Relaxed point defects in KSiAsTe (P21/c)

Each is one defect in a periodic cell, named by the atoms that it adds and removes. Nearby atoms may have rearranged, and its site needn't be the most stable one. Unless it was free, the lattice is the bulk crystal's, which may come from another functional.

K in place of one Te atom (As12K13Si12Te11, charge +1), relaxed in r2SCAN:
48
Lattice="-0.0579 -7.0168 6.8745 -10.9562 0 6.3846 -10.8405 -7.0168 -7.3645" pbc="T T T"
As -9.881 -6.397 -5.972
Si -12.033 -9.9 -2.921
K -14.724 -6.788 -2.34
Te -7.459 -6.696 -2.271
K -7.119 -3.202 -1.978
As -11.729 -7.813 -1.826
Si -9.836 -6.386 -1.578
Si -11.951 -7.838 0.557
K -17.69 -7.146 0.802
As -9.994 -6.502 0.795
K -14.947 -10.646 1.109
K -6.858 -7.225 1.059
Si -0.94 -0.791 1.082
Te -14.235 -7.12 1.174
Te -7.609 -10.532 1.374
As -11.851 -9.944 1.636
Te -7.499 -3.747 1.599
K -3.98 -3.626 1.572
As -11.829 -3.006 1.603
Si -9.921 -4.412 1.91
Si -9.906 -11.262 1.956
As -0.882 -2.928 2.086
As -21.056 -11.277 3.711
Si -12.174 -9.916 4.017
Si -12.027 -3.009 3.963
K -18.028 -10.05 4.216
As -10.317 -4.652 4.21
Te -18.216 -13.382 4.317
As -10.221 -11.276 4.317
Te -14.541 -10.382 4.572
K -14.835 -6.727 4.563
Te -14.413 -3.208 4.595
K -6.66 -5.392 4.702
Si -20.656 -13.273 4.91
K -8.222 -2.423 4.904
K -2.966 -6.629 5.005
Te -3.602 -3.282 5.027
As -11.876 -7.846 5.103
Si -9.745 -6.764 5.243
As -11.235 -1.099 5.232
Si -12.063 -7.869 7.458
As -10.093 -6.56 7.68
K -15.037 -10.696 8
Te -7.614 -3.795 7.998
Te -14.39 -7.152 8.067
K -6.946 -7.293 8.429
Te -3.342 -7.094 8.424
Si -9.956 -4.41 8.69

K in place of one Te atom (As12K13Si12Te11, charge +3), relaxed in r2SCAN:
48
Lattice="-0.0579 -7.0168 6.8745 -10.9562 0 6.3846 -10.8405 -7.0168 -7.3645" pbc="T T T"
As -9.879 -6.32 -5.992
Si -11.928 -9.749 -2.844
Te -7.585 -6.997 -2.378
K -14.868 -6.879 -2.233
K -6.574 -3.736 -2.048
As -11.785 -7.607 -1.83
Si -9.822 -6.32 -1.59
Si -11.962 -7.694 0.539
Te -18.391 -10.675 0.736
K -17.735 -7.176 0.708
As -9.995 -6.335 0.795
K -6.758 -7.036 0.913
Si -1.01 -0.63 1.102
K -14.84 -10.708 1.231
Te -14.243 -7.163 1.275
Te -7.472 -3.57 1.301
Te -7.46 -10.44 1.405
As -11.702 -9.835 1.589
As -11.741 -2.833 1.668
Si -9.818 -4.214 1.815
K -3.881 -3.664 1.778
Si -9.779 -11.217 1.925
As -0.829 -2.747 2.15
K -9.149 -8.091 3.409
As -20.92 -11.058 3.882
Si -12.055 -9.934 3.931
Si -11.793 -2.705 4.051
Te -18.41 -13.775 4.197
As -9.853 -4.155 4.238
As -10.044 -11.166 4.315
K -17.791 -10.358 4.273
K -15.033 -6.966 4.591
Te -14.292 -10.492 4.723
Te -13.966 -3.584 4.818
K -6.819 -3.083 4.783
Si -20.711 -13.198 4.893
As -12.03 -7.768 5.14
K -3.802 -6.855 5.172
Te -3.365 -3.387 5.215
Si -10.76 -5.884 5.473
Si -12.082 -7.75 7.531
As -10.267 -6.156 7.682
K -14.869 -10.756 8.169
Te -14.404 -7.191 8.166
K -7.049 -7.127 8.239
Te -3.417 -7.13 8.597
Si -9.854 -4.064 8.886
As -11.728 -7.622 11.982

K in place of one Te atom (As12K13Si12Te11, charge +2, atomic moments summing to 0.5 μB), loosely relaxed in r2SCAN:
48
Lattice="-0.0579 -7.0168 6.8745 -10.9562 0 6.3846 -10.8405 -7.0168 -7.3645" pbc="T T T"
As -9.883 -6.286 -5.973
Si -11.876 -9.764 -2.848
K -14.863 -6.985 -2.28
Te -7.593 -7.015 -2.327
K -6.537 -3.77 -2.059
As -11.772 -7.632 -1.802
Si -9.835 -6.306 -1.563
Si -11.96 -7.699 0.577
K -17.756 -7.182 0.748
Te -18.367 -10.661 0.756
As -10.014 -6.298 0.814
K -6.804 -6.977 0.987
Si -0.975 -0.663 1.101
K -14.82 -10.747 1.215
Te -7.465 -3.507 1.233
Te -14.281 -7.184 1.25
Te -7.488 -10.364 1.463
As -11.748 -2.763 1.624
As -11.724 -9.814 1.663
Te -3.356 -0.162 1.66
Si -9.823 -4.146 1.793
K -3.874 -3.665 1.767
Si -9.798 -11.182 1.971
As -0.789 -2.776 2.149
K -9.229 -7.897 3.659
As -20.877 -11.082 3.83
Si -12.059 -9.891 4.035
Si -11.558 -2.652 3.983
As -9.768 -4.25 4.191
Te -18.379 -13.786 4.256
K -17.78 -10.377 4.319
As -10.036 -11.152 4.35
K -15.159 -7.195 4.574
Te -14.304 -10.667 4.673
K -6.818 -3.102 4.781
Si -20.693 -13.176 4.914
Te -13.619 -3.819 4.87
As -12.176 -7.723 5.091
K -3.769 -6.836 5.135
Te -3.322 -3.421 5.203
Si -11.344 -5.522 5.445
Si -12.072 -7.675 7.461
As -10.192 -6.188 7.481
K -14.846 -10.762 8.107
Te -14.437 -7.176 8.145
K -7.077 -7.09 8.283
Si -9.851 -4.201 8.815
As -11.697 -7.598 11.977

K in place of one As atom (As11K13Si12Te12, charge -2), relaxed in r2SCAN:
48
Lattice="-0.0579 -7.0168 6.8745 -10.9562 0 6.3846 -10.8405 -7.0168 -7.3645" pbc="T T T"
K -9.664 -7.69 -4.532
Si -11.999 -9.835 -2.961
K -14.861 -6.945 -2.468
Te -7.439 -6.771 -2.129
K -6.819 -3.152 -2.078
As -11.732 -7.672 -1.815
Si -9.831 -6.192 -1.454
Si -11.887 -7.865 0.559
Te -18.612 -10.364 0.731
K -17.643 -6.75 0.682
As -10.038 -6.356 0.903
K -14.671 -10.94 1.106
Te -14.264 -7.325 1.114
Si -1.4 -0.512 1.085
K -6.911 -6.974 1.314
Te -7.58 -3.458 1.263
Te -7.237 -10.327 1.396
As -11.524 -10.009 1.539
K -4.099 -3.842 1.574
As -11.772 -2.765 1.574
Si -9.51 -11.451 1.915
Si -9.884 -4.166 1.865
As -1.129 -2.82 2.015
As -21.052 -11.205 3.657
Si -11.868 -9.862 3.885
Si -12.04 -2.669 3.985
As -10.112 -4.085 4.225
Te -18.481 -13.784 4.252
K -17.932 -10.317 4.298
As -9.927 -11.094 4.403
Te -14.196 -10.519 4.534
K -14.908 -6.987 4.485
Te -14.31 -3.54 4.53
Te -7.534 -6.713 4.706
K -7.014 -3.164 4.724
As -11.79 -7.678 4.896
K -3.977 -6.96 4.943
Te -3.481 -3.449 5.092
Si -20.852 -13.111 5.175
Si -9.922 -6.22 5.223
Si -12.045 -7.728 7.277
As -10.226 -6.241 7.573
K -14.807 -10.828 7.938
Te -14.409 -7.259 7.917
K -7.246 -6.958 8.222
Te -4.012 -7.442 8.308
Si -10.118 -4.124 8.659
As -11.852 -7.637 12.01

K in place of one As atom (As11K13Si12Te12, charge -1, atomic moments summing to 0.5 μB), loosely relaxed in r2SCAN:
48
Lattice="-0.0579 -7.0168 6.8745 -10.9562 0 6.3846 -10.8405 -7.0168 -7.3645" pbc="T T T"
Si -12.23 -7.414 -6.086
K -9.563 -7.753 -4.46
Si -12.044 -9.752 -2.936
K -14.874 -6.85 -2.339
K -6.924 -3.239 -2.209
Te -7.366 -6.868 -2.065
As -11.737 -7.608 -1.843
Si -9.773 -6.223 -1.473
Si -11.873 -7.862 0.503
Te -18.632 -10.469 0.696
K -17.481 -6.969 0.831
As -10.03 -6.369 0.9
K -14.841 -10.84 1.143
Te -7.401 -10.608 1.128
Si -9.75 -11.627 1.184
Te -14.186 -7.25 1.185
Te -7.599 -3.546 1.2
K -6.925 -7.17 1.345
As -11.652 -10.064 1.389
K -4.124 -3.776 1.612
As -11.764 -2.731 1.673
Si -9.901 -4.175 1.885
As -1.141 -2.746 2.042
As -21.049 -11.052 3.67
Si -11.79 -9.988 3.801
As -9.924 -11.399 3.963
Si -11.942 -2.548 4.088
K -17.81 -10.368 4.16
As -10.085 -4.09 4.255
Te -18.624 -13.786 4.47
K -14.773 -6.833 4.548
Te -14.134 -10.46 4.551
Te -14.255 -3.318 4.622
Te -7.507 -6.75 4.74
K -7.009 -3.2 4.687
As -11.687 -7.797 4.88
K -3.992 -6.852 5.032
Te -3.505 -3.372 5.131
Si -20.887 -12.884 5.204
Si -9.896 -6.244 5.243
Si -12.039 -7.762 7.265
As -10.244 -6.253 7.589
K -14.836 -10.749 7.969
Te -14.372 -7.2 7.954
K -7.288 -7.058 8.316
Te -3.992 -7.333 8.461
Si -10.154 -4.129 8.654
As -11.857 -7.435 12.189

Si in place of one Te atom (As12K12Si13Te11, charge -2), relaxed in r2SCAN:
48
Lattice="-0.0579 -7.0168 6.8745 -10.9562 0 6.3846 -10.8405 -7.0168 -7.3645" pbc="T T T"
As -10.017 -6.358 -6.033
Si -11.946 -9.813 -2.884
K -14.873 -6.902 -2.286
Te -7.461 -6.813 -2.14
As -11.742 -7.691 -1.811
Si -9.821 -6.3 -1.511
Si -11.954 -7.743 0.572
Te -18.464 -10.552 0.831
K -17.862 -7.125 0.823
As -10.05 -6.351 0.854
Si -1.086 -0.732 1.022
K -14.926 -10.72 1.142
Te -7.592 -10.616 1.249
Te -14.317 -7.159 1.18
Te -7.58 -3.57 1.231
K -6.945 -7.126 1.403
As -11.826 -9.862 1.649
K -4.026 -3.708 1.639
As -11.776 -2.866 1.629
Si -9.905 -11.251 1.903
Si -9.856 -4.233 2.001
As -0.886 -2.855 2.106
As -20.983 -11.192 3.802
Si -12.034 -9.792 4.049
Si -11.992 -2.863 4.013
Te -18.467 -13.881 4.194
As -10.126 -11.225 4.272
K -17.9 -10.296 4.258
As -10.106 -4.365 4.336
Te -14.382 -10.447 4.616
K -14.782 -6.832 4.614
Te -14.399 -3.341 4.62
K -7.106 -10.074 4.72
Si -7.337 -6.736 4.665
K -7.062 -3.372 4.73
Si -20.819 -13.321 4.847
K -4.065 -6.868 5.041
As -11.647 -7.702 5.073
Te -3.425 -3.417 5.118
Si -9.435 -6.54 5.242
Si -11.958 -7.755 7.431
As -10.063 -6.368 7.677
Te -14.325 -7.167 8.033
K -7.003 -7.111 8.028
K -14.943 -10.678 8.054
Te -3.471 -7.157 8.561
Si -9.933 -4.288 8.768
As -11.893 -7.685 11.909

One K vacancy (As24K23Si24Te24, charge -1), relaxed in r2SCAN:
95
Lattice="0 14.0336 0 10.9562 7.0168 -6.3846 -10.7827 7.0168 -14.239" pbc="T T T"
Si -0.875 20.311 -19.562
Si -0.795 13.35 -19.532
As 1.207 14.641 -19.252
As 1.026 21.722 -19.286
As -0.679 18.171 -18.523
As -0.695 25.232 -18.506
Si 1.281 16.817 -18.249
Si 1.234 23.862 -18.236
Si -0.912 11.233 -16.129
Si -0.901 18.245 -16.146
Te -7.372 14.178 -15.952
Te -7.364 21.224 -16.02
K -6.782 10.718 -15.9
As 1.014 16.87 -15.867
K -6.788 17.789 -15.878
As 1.01 23.891 -15.854
Te 3.493 14.181 -15.597
Te -3.227 10.609 -15.468
K -3.82 14.178 -15.508
Te -3.215 17.621 -15.476
Te 3.541 21.187 -15.462
K -3.911 21.178 -15.427
As -0.713 13.366 -15.074
As -0.723 20.385 -15.085
Si 1.22 14.745 -14.813
Si 1.203 21.761 -14.811
Si -0.946 13.325 -12.703
Si -0.931 20.34 -12.699
Te -7.415 10.559 -12.521
K -6.804 13.979 -12.481
Te -7.464 17.561 -12.521
As 0.982 14.693 -12.428
As 1 21.712 -12.432
K -3.915 10.311 -12.076
K 4.087 13.901 -12.068
K -3.915 17.423 -12.089
Te 3.479 10.451 -12.042
Te -3.267 13.93 -12.035
Te 3.485 17.457 -12.035
Te -3.235 20.918 -12.025
K 4.106 20.91 -11.997
As -0.746 18.202 -11.652
As -0.765 11.189 -11.649
Si 1.165 9.813 -11.381
Si 1.169 16.822 -11.371
Si -0.967 11.235 -9.27
Si -0.967 18.257 -9.277
K -6.847 10.704 -9.07
K -6.849 17.775 -9.086
As 0.957 9.86 -8.998
As 0.955 16.881 -8.992
K -3.928 7.156 -8.678
Te 3.474 7.14 -8.588
Te -3.277 10.612 -8.595
K 4.063 10.705 -8.567
K -3.888 14.181 -8.642
Te 3.465 14.161 -8.626
Te -3.278 17.626 -8.607
K 4.066 17.718 -8.569
As -0.782 6.355 -8.205
As -0.771 13.365 -8.202
Te 7.609 10.626 -8.113
K 7.011 14.184 -8.138
Te 7.623 17.637 -8.103
K 7.046 21.205 -8.131
Si 1.143 7.735 -7.931
Si 1.145 14.756 -7.934
Si -0.991 6.301 -5.826
Si -0.981 13.319 -5.823
As 0.93 7.686 -5.552
As 0.934 14.707 -5.557
K -3.918 3.343 -5.205
Te -3.32 6.901 -5.172
K -3.911 10.354 -5.196
Te -3.307 13.922 -5.159
Te 3.427 17.472 -5.159
K 4.066 6.882 -5.106
Te 3.43 10.439 -5.149
K 4.051 13.896 -5.148
As -0.802 4.175 -4.759
Te 7.636 6.925 -4.663
K 6.984 10.36 -4.698
As -0.8 11.201 -4.745
K 6.991 17.372 -4.693
Te 7.589 13.912 -4.647
Si 1.117 9.816 -4.481
Si 1.121 16.833 -4.475
Si -1.02 4.22 -2.38
Si -1.011 11.255 -2.361
As 0.896 2.838 -2.101
As 0.9 9.858 -2.105
As -0.837 6.35 -1.319
As -0.798 13.378 -1.291
Si 1.083 7.734 -1.034
Si 1.137 14.745 -1.017
